Relaxed structures: Fd-3m MgAl2O4(100) on Pbam Bi2Al4O9(001)

2 cells of MgAl2O4(100) on 1 of Bi2Al4O9(001), with [010] along [100]; the film is strained by +0.5% and −4.5% in the plane and +2.3% along its normal. The learned potential PET-MAD placed the film on the substrate, for up to three pairs of terminations. DFT then relaxed up to 6 Å on each side of the interface, with the rest of the substrate held and the rest of the film rigid, and the same atoms of each slab alone.

The interface (68 Al, 16 Bi, 18 Mg and 144 O atoms), relaxed in r2SCAN+rVV10:
246
Lattice="7.6954 0 0 0 8.1016 0 0 0 56" pbc="T T F"
O 4.895 3.66 6.883
O 6.647 7.711 6.883
Bi 4.872 1.595 7.004
Bi 6.675 5.645 7.008
O 6.567 1.714 8.305
O 3.259 2.251 8.272
O 4.977 5.763 8.305
O 0.592 6.307 8.271
Al 7.449 0.026 8.446
Al 4.092 4.074 8.445
O 1 0.72 9.577
O 2.845 4.769 9.576
Al 2.677 1.298 9.666
Al 1.171 5.353 9.665
Al 6.632 2.748 9.773
O 5.025 3.432 9.841
Al 4.911 6.797 9.773
O 6.516 7.486 9.841
O 0.109 4.003 9.91
O 3.732 8.045 9.915
Al 0.004 0.007 11.102
O 2.818 2.42 11.069
Al 3.842 4.057 11.102
O 1.028 6.472 11.069
O 6.767 1.679 11.182
O 4.777 5.726 11.181
O 1.102 0.554 12.557
Bi 5.132 1.337 12.557
Bi 1.285 2.713 12.557
O 4.949 3.496 12.557
O 2.746 4.605 12.557
Bi 6.411 5.388 12.557
Bi 2.563 6.764 12.557
O 6.594 7.547 12.557
Al 0 0 14.034
O 6.722 1.67 13.978
O 2.874 2.381 13.978
Al 3.848 4.051 14.034
O 4.821 5.721 13.978
O 0.974 6.432 13.978
O 3.848 0 15.395
O 1.058 0.706 15.395
Al 2.703 1.313 15.395
Al 6.551 2.737 15.395
O 4.905 3.345 15.395
O 0 4.051 15.395
O 2.79 4.757 15.395
Al 1.145 5.364 15.395
Al 4.992 6.788 15.395
O 6.638 7.396 15.395
Al 0 0 16.756
O 6.722 1.67 16.812
O 2.874 2.381 16.812
Al 3.848 4.051 16.756
O 4.821 5.721 16.812
O 0.974 6.432 16.812
O 1.102 0.554 18.233
Bi 5.132 1.337 18.233
Bi 1.285 2.713 18.233
O 4.949 3.496 18.233
O 2.746 4.605 18.233
Bi 6.411 5.388 18.233
Bi 2.563 6.764 18.233
O 6.594 7.547 18.233
Al 0 0 19.711
O 6.722 1.67 19.654
O 2.874 2.381 19.654
Al 3.848 4.051 19.711
O 4.821 5.721 19.654
O 0.974 6.432 19.654
O 3.848 0 21.072
O 1.058 0.706 21.072
Al 2.703 1.313 21.072
Al 6.551 2.737 21.072
O 4.905 3.345 21.072
O 0 4.051 21.072
O 2.79 4.757 21.072
Al 1.145 5.364 21.072
Al 4.992 6.788 21.072
O 6.638 7.396 21.072
Al 0 0 22.433
Al 3.848 4.051 22.433
O 6.722 1.67 22.489
O 2.874 2.381 22.489
O 4.821 5.721 22.489
O 0.974 6.432 22.489
Bi 5.086 1.315 23.84
Bi 6.468 5.347 23.809
O 1.117 0.585 23.938
Bi 1.286 2.765 23.895
O 2.769 4.636 23.924
Bi 2.582 6.785 23.898
O 6.588 7.533 23.924
O 4.96 3.484 23.985
O 6.623 1.564 25.336
O 0.94 6.505 25.311
Al 0.049 0.032 25.392
O 2.85 2.517 25.423
O 5.003 5.678 25.37
Al 3.875 4.121 25.517
O 7.685 3.926 25.804
O 3.873 0.028 26.137
Al 0.984 5.173 26.44
Al 6.551 2.833 26.53
Al 5.14 7.023 26.502
Al 2.832 1.313 26.709
O 2.689 4.916 26.657
O 1.197 0.669 26.835
O 6.747 7.605 26.863
O 4.977 3.461 26.963
O 7.016 2.186 28.126
O 0.299 5.326 28.066
O 4.927 6.354 28.119
Al 0.013 0.512 28.183
O 3.286 1.909 28.293
Bi 2.855 6.271 28.554
Al 4.578 3.203 28.758
Al 6.516 6 28.84
Bi 0.556 3.424 29.502
O 3.3 4.409 29.496
O 7.196 7.492 29.486
O 5.993 4.453 29.648
O 1.216 1.329 29.76
Al 3.102 1.257 30.012
O 4.758 2.102 30.207
O 3.224 7.592 30.27
Mg 0.055 0.353 31.109
Mg 4.413 4.775 31.095
O 3.135 1.455 31.936
Al 5.057 1.698 32.028
O 1.125 3.856 31.969
O 7.099 5.54 32.129
Al 3.262 7.658 32.134
O 5.09 7.959 32.119
O 6.968 1.859 32.17
O 3.128 5.747 32.304
O 1.285 7.518 32.31
O 5.166 3.605 32.405
Al 7.016 3.739 32.4
Al 1.211 5.67 32.377
Mg 2.196 2.651 33.119
Mg 6.037 6.737 33.216
O 5.168 1.78 34.104
O 3.121 7.574 34.097
O 6.985 3.513 34.198
O 1.339 5.801 34.191
Al 7.007 1.617 34.261
Al 5.073 3.642 34.288
Al 3.205 5.68 34.269
Al 1.273 7.735 34.251
O 1.192 1.523 34.365
O 3.21 3.768 34.392
O 5.054 5.562 34.412
O 7.098 7.839 34.393
Mg 4.146 0.627 35.262
Mg 0.299 4.676 35.337
O 7.09 1.515 36.193
O 5.041 3.781 36.191
O 3.242 5.566 36.193
O 1.193 7.832 36.191
Al 1.256 1.635 36.329
Al 3.179 3.661 36.328
Al 5.103 5.686 36.329
Al 7.027 7.712 36.328
O 3.117 1.756 36.465
O 1.318 3.541 36.464
O 6.965 5.807 36.465
O 5.165 7.591 36.464
Mg 6.064 2.648 37.36
Mg 2.217 6.699 37.36
O 1.314 1.759 38.255
O 3.12 3.536 38.254
O 5.162 5.809 38.255
O 6.968 7.587 38.254
Al 3.178 1.635 38.391
Al 1.255 3.661 38.39
Al 7.026 5.686 38.391
Al 5.103 7.712 38.39
O 5.044 1.511 38.527
O 7.086 3.784 38.526
O 1.196 5.562 38.527
O 3.238 7.835 38.526
Mg 0.292 0.622 39.421
Mg 4.14 4.673 39.421
O 3.242 1.515 40.317
O 1.193 3.781 40.315
O 7.09 5.566 40.317
O 5.041 7.832 40.315
Al 5.103 1.635 40.453
Al 7.027 3.661 40.452
Al 1.256 5.686 40.453
Al 3.179 7.712 40.452
O 6.965 1.756 40.589
O 5.165 3.541 40.588
O 3.117 5.807 40.589
O 1.318 7.591 40.588
Mg 2.217 2.648 41.484
Mg 6.064 6.699 41.484
O 5.162 1.759 42.379
O 6.968 3.536 42.378
O 1.314 5.809 42.379
O 3.12 7.587 42.378
Al 7.026 1.635 42.515
Al 5.103 3.661 42.514
Al 3.178 5.686 42.515
Al 1.255 7.712 42.514
O 1.196 1.511 42.651
O 3.238 3.784 42.65
O 5.044 5.562 42.651
O 7.086 7.835 42.65
Mg 4.181 0.581 43.536
Mg 0.334 4.632 43.536
O 7.082 1.519 44.448
O 5.047 3.779 44.432
O 3.235 5.57 44.448
O 1.2 7.83 44.432
Al 1.27 1.634 44.562
O 3.19 1.799 44.645
Al 3.179 3.694 44.582
Al 5.118 5.685 44.562
O 7.038 5.849 44.645
Al 7.026 7.745 44.582
O 1.345 3.524 44.746
O 5.192 7.574 44.746
Mg 5.965 2.562 45.631
Mg 2.117 6.613 45.631
O 1.398 1.663 46.41
O 5.245 5.714 46.41
Al 3.275 1.62 46.458
Al 7.123 5.67 46.458
O 3.155 3.486 46.683
O 6.995 3.821 46.721
O 7.002 7.536 46.683
O 3.148 7.872 46.721
Al 1.248 3.525 46.789
Al 5.096 7.576 46.789
O 5.026 1.352 46.858
O 1.179 5.403 46.858
Mg 0.457 0.743 47.887
Mg 4.304 4.794 47.887
O 0.635 2.721 48.519
Al 6.779 3.391 48.463
O 4.482 6.771 48.519
Al 2.932 7.442 48.463
O 5.35 3.847 49.125
O 1.502 7.897 49.125

The strained slab of Fd-3m MgAl2O4(100) alone (36 Al, 18 Mg and 72 O atoms), relaxed in r2SCAN+rVV10:
126
Lattice="7.6954 0 0 0 8.1016 0 0 0 33.6" pbc="T T F"
O 3.483 3.529 7.091
O 7.33 7.58 7.091
O 2.512 0.482 7.668
Al 3.119 2.062 7.719
O 6.36 4.533 7.669
Al 6.966 6.113 7.719
Mg 0.525 0.618 8.287
Mg 4.373 4.669 8.287
O 5.094 0.078 9.37
Al 7.114 3.924 9.381
O 1.246 4.129 9.369
Al 3.267 7.975 9.381
O 3.46 1.897 9.483
O 7.123 1.995 9.486
O 7.308 5.949 9.483
O 3.275 6.046 9.486
Al 5.284 1.837 9.765
O 5.289 3.745 9.794
Al 1.436 5.888 9.765
O 1.441 7.796 9.795
Mg 2.314 3.037 10.571
Mg 6.162 7.088 10.571
O 7.173 3.767 11.472
O 3.325 7.817 11.472
O 5.411 1.978 11.575
Al 5.317 3.929 11.642
O 1.563 6.028 11.575
Al 1.469 7.98 11.642
Al 7.267 1.91 11.658
Al 3.419 5.961 11.658
O 7.291 0.006 11.785
O 1.419 1.791 11.765
O 3.444 4.057 11.785
O 5.267 5.842 11.765
Mg 4.308 0.856 12.678
Mg 0.461 4.907 12.678
O 1.412 0.005 13.573
O 7.309 1.79 13.575
O 5.26 4.056 13.573
O 3.461 5.84 13.575
Al 1.475 1.91 13.71
Al 3.398 3.936 13.709
Al 5.322 5.961 13.71
Al 7.246 7.986 13.709
O 3.336 2.031 13.846
O 1.537 3.815 13.846
O 7.184 6.081 13.846
O 5.385 7.866 13.846
Mg 6.283 2.923 14.741
Mg 2.436 6.974 14.741
O 1.533 2.033 15.636
O 3.339 3.811 15.636
O 5.381 6.084 15.636
O 7.187 7.862 15.636
Al 3.397 1.91 15.773
Al 1.474 3.936 15.771
Al 7.245 5.961 15.773
Al 5.322 7.987 15.771
O 3.457 0.008 15.908
O 5.263 1.786 15.908
O 7.305 4.058 15.908
O 1.415 5.837 15.908
Mg 0.511 0.897 16.802
Mg 4.359 4.948 16.802
O 5.26 0.005 17.697
O 3.461 1.79 17.699
O 1.412 4.056 17.697
O 7.309 5.84 17.699
Al 5.322 1.91 17.834
Al 7.246 3.936 17.833
Al 1.475 5.961 17.834
Al 3.398 7.986 17.833
O 7.184 2.031 17.97
O 5.385 3.815 17.97
O 3.336 6.081 17.97
O 1.537 7.866 17.97
Mg 2.436 2.923 18.865
Mg 6.283 6.974 18.865
O 5.381 2.033 19.76
O 7.187 3.811 19.76
O 1.533 6.084 19.76
O 3.339 7.862 19.76
Al 7.245 1.91 19.897
Al 5.322 3.936 19.895
Al 3.397 5.961 19.897
Al 1.474 7.987 19.895
O 7.305 0.008 20.032
O 1.415 1.786 20.032
O 3.457 4.058 20.032
O 5.263 5.837 20.032
Mg 4.4 0.856 20.918
Mg 0.552 4.907 20.918
O 1.419 0.003 21.814
O 7.301 1.794 21.83
O 5.266 4.054 21.814
O 3.454 5.845 21.83
Al 1.489 1.909 21.943
Al 5.337 5.959 21.943
O 3.409 2.073 22.026
Al 3.398 3.969 21.964
O 7.257 6.124 22.026
Al 7.245 8.019 21.964
O 1.563 3.798 22.128
O 5.411 7.849 22.128
Mg 6.184 2.837 23.013
Mg 2.336 6.888 23.013
O 1.617 1.938 23.792
Al 3.494 1.894 23.84
Al 7.342 5.945 23.84
O 5.464 5.988 23.792
O 3.367 0.045 24.102
O 3.374 3.76 24.065
O 7.214 4.096 24.102
O 7.221 7.811 24.065
O 5.245 1.627 24.239
Al 1.467 3.8 24.17
O 1.397 5.678 24.239
Al 5.315 7.851 24.17
Mg 0.676 1.018 25.268
Mg 4.524 5.069 25.268
Al 6.998 3.666 25.845
Al 3.151 7.716 25.845
O 0.854 2.995 25.901
O 4.702 7.046 25.901
O 1.721 0.071 26.506
O 5.569 4.122 26.506
